Relaxed point defects in CdAl2S4 (I-4)

Each is one defect in a periodic cell, named by the atoms that it adds and removes. Nearby atoms may have rearranged, and its site needn't be the most stable one. Unless it was free, the lattice is the bulk crystal's, which may come from another functional.

P in place of one S atom (Al16Cd8PS31, charge +1), loosely relaxed in r2SCAN:
56
Lattice="-11.1943 0 0 0 -11.1943 0 -5.5971 -5.5971 10.1634" pbc="T T T"
Cd -5.563 -11.191 0.018
Cd -5.621 -5.576 0.003
Al -8.373 -2.785 0.007
Al -2.835 -2.807 0.008
P -10.335 -9.199 1.035
S -0.792 -7.706 0.995
S -4.051 -9.619 1.387
S -7.093 -7.149 1.369
S -9.678 -4.016 1.401
S -4.132 -4.041 1.374
S -7.064 -1.553 1.367
S -1.52 -1.589 1.378
Al -5.582 -8.379 2.516
Al -11.21 -2.799 2.54
Al -5.598 -2.795 2.548
Al -11.141 -8.472 3.038
S -9.984 -12.475 3.687
S -4.353 -12.508 3.71
S -6.829 -9.879 3.662
S -4.351 -6.883 3.68
S -12.441 -4.306 3.694
S -6.841 -4.264 3.724
S -12.537 -9.895 3.927
S -9.923 -6.873 3.89
Cd -8.419 -13.976 5.061
Al -5.6 -11.197 5.053
Cd -8.32 -8.465 5.147
Al -5.599 -5.583 5.069
Cd -2.805 -2.806 5.073
Al -11.19 -11.255 5.154
Cd -2.898 -8.285 5.208
Al -11.236 -5.529 5.16
S -6.904 -12.436 6.422
S -4.316 -9.949 6.442
S -6.894 -6.848 6.43
S -4.291 -4.356 6.446
S -12.482 -12.491 6.494
S -9.852 -10.006 6.475
S -12.53 -6.78 6.512
S -9.913 -4.305 6.481
Al -13.942 -11.135 7.544
Al -8.458 -5.661 7.542
Al -8.349 -11.221 7.633
Al -14.036 -5.566 7.671
S -7.192 -15.4 8.644
S -15.2 -12.598 8.658
S -12.742 -9.681 8.779
S -7.171 -9.701 8.811
S -15.237 -7.101 8.809
S -9.664 -7.107 8.783
S -12.817 -15.322 8.904
S -9.534 -12.644 8.917
Cd -16.632 -11.038 10.014
Al -8.351 -14.153 10.064
Al -14.029 -13.854 10.099
Cd -5.692 -5.692 10.1

P in place of one S atom (Al16Cd8PS31, charge +3), relaxed in r2SCAN:
56
Lattice="-11.1943 0 0 0 -11.1943 0 -5.5971 -5.5971 10.1634" pbc="T T T"
Al -2.79 -2.812 0.02
Cd -5.522 -0.077 0.014
Al -2.73 -8.468 0.189
Cd -11.159 -5.657 0.191
S -7.219 -7.138 1.2
S -7.038 -1.605 1.324
S -1.487 -1.444 1.32
S -1.081 -7.544 1.448
S -4.074 -4.052 1.4
S -9.657 -3.947 1.362
S -4.192 -9.671 1.466
Al -5.775 -8.39 2.383
Al -11.141 -2.658 2.395
Al -5.601 -2.845 2.52
P -9.117 -10.464 2.564
Al -10.952 -8.655 2.957
S -6.887 -4.32 3.647
S -4.448 -12.477 3.669
S -9.874 -12.201 3.718
S -7.243 -9.818 3.698
S -4.583 -6.994 3.657
S -12.299 -4.07 3.682
S -9.825 -6.908 3.795
S -12.493 -9.962 3.891
Cd -2.831 -13.934 5.003
Cd -2.896 -8.322 4.984
Al -11.164 -5.529 4.998
Al -5.715 -11.275 5.055
Al -5.651 -5.578 5.051
Cd -8.285 -2.882 5.128
Al -11.25 -11.128 5.321
Cd -8.516 -8.257 5.484
S -4.444 -9.893 6.304
S -12.509 -6.808 6.273
S -4.276 -4.341 6.348
S -9.931 -4.267 6.422
S -12.582 -12.461 6.543
S -6.951 -12.453 6.476
S -6.885 -6.724 6.579
S -9.878 -9.995 6.677
Al -13.968 -5.588 7.449
Al -14.145 -11.103 7.499
Al -8.477 -5.494 7.627
Al -8.351 -11.246 7.781
S -12.664 -15.437 8.707
S -15.323 -12.653 8.659
S -12.808 -9.723 8.697
S -15.105 -7.104 8.665
S -7.197 -15.248 8.786
S -9.604 -7.097 8.764
S -7.09 -9.767 8.921
S -9.548 -12.704 9.007
Al -13.559 -13.638 9.507
Cd -5.86 -5.98 9.571
Cd -11.169 -11.078 10.11
Al -13.94 -8.395 10.098

P in place of one S atom (Al16Cd8PS31, charge +2, atomic moments summing to 0.5 μB), relaxed in r2SCAN:
56
Lattice="-11.1943 0 0 0 -11.1943 0 -5.5971 -5.5971 10.1634" pbc="T T T"
Al -2.728 -8.458 0.037
Cd -5.48 -0.075 0.035
Cd -11.153 -5.607 0.12
S -7.078 -7.137 1.318
S -7.082 -1.553 1.328
S -1.584 -1.537 1.334
S -4.088 -9.653 1.383
S -1.245 -7.395 1.371
S -4.112 -4.028 1.374
S -9.691 -3.935 1.364
P -9.968 -10.524 2.111
Al -11.24 -2.718 2.418
Al -5.58 -8.404 2.5
Al -5.615 -2.793 2.511
Al -11.244 -8.567 2.884
S -10.09 -12.13 3.537
S -4.371 -6.882 3.638
S -6.849 -4.32 3.64
S -4.396 -12.496 3.682
S -6.878 -9.843 3.664
S -12.316 -4.156 3.747
S -9.931 -6.974 3.754
S -12.691 -9.865 3.96
Cd -2.828 -13.96 5.024
Al -5.627 -11.167 5.016
Al -5.588 -5.598 5.027
Al -11.142 -5.578 5.064
Cd -8.354 -8.396 5.166
Cd -2.975 -8.245 5.223
Al -11.329 -11.07 5.251
Cd -8.122 -2.991 5.291
S -6.91 -12.383 6.426
S -12.492 -6.782 6.419
S -6.861 -6.818 6.441
S -4.285 -4.335 6.386
S -12.533 -12.472 6.518
S -9.862 -9.953 6.519
S -4.389 -9.944 6.456
S -9.843 -4.347 6.463
Al -14.01 -5.577 7.542
Al -14.059 -11.152 7.561
Al -8.364 -5.629 7.63
Al -8.386 -11.22 7.672
S -15.206 -7.094 8.696
S -9.626 -7.131 8.735
S -12.684 -15.426 8.788
S -7.111 -15.349 8.794
S -15.243 -12.689 8.754
S -12.779 -9.728 8.751
S -9.575 -12.711 8.864
S -7.128 -9.773 8.852
Al -13.525 -13.66 9.702
Cd -11.136 -11.123 10.118
Al -13.97 -8.366 10.094
Al -8.41 -8.432 10.128
Cd -5.597 -5.725 10.086
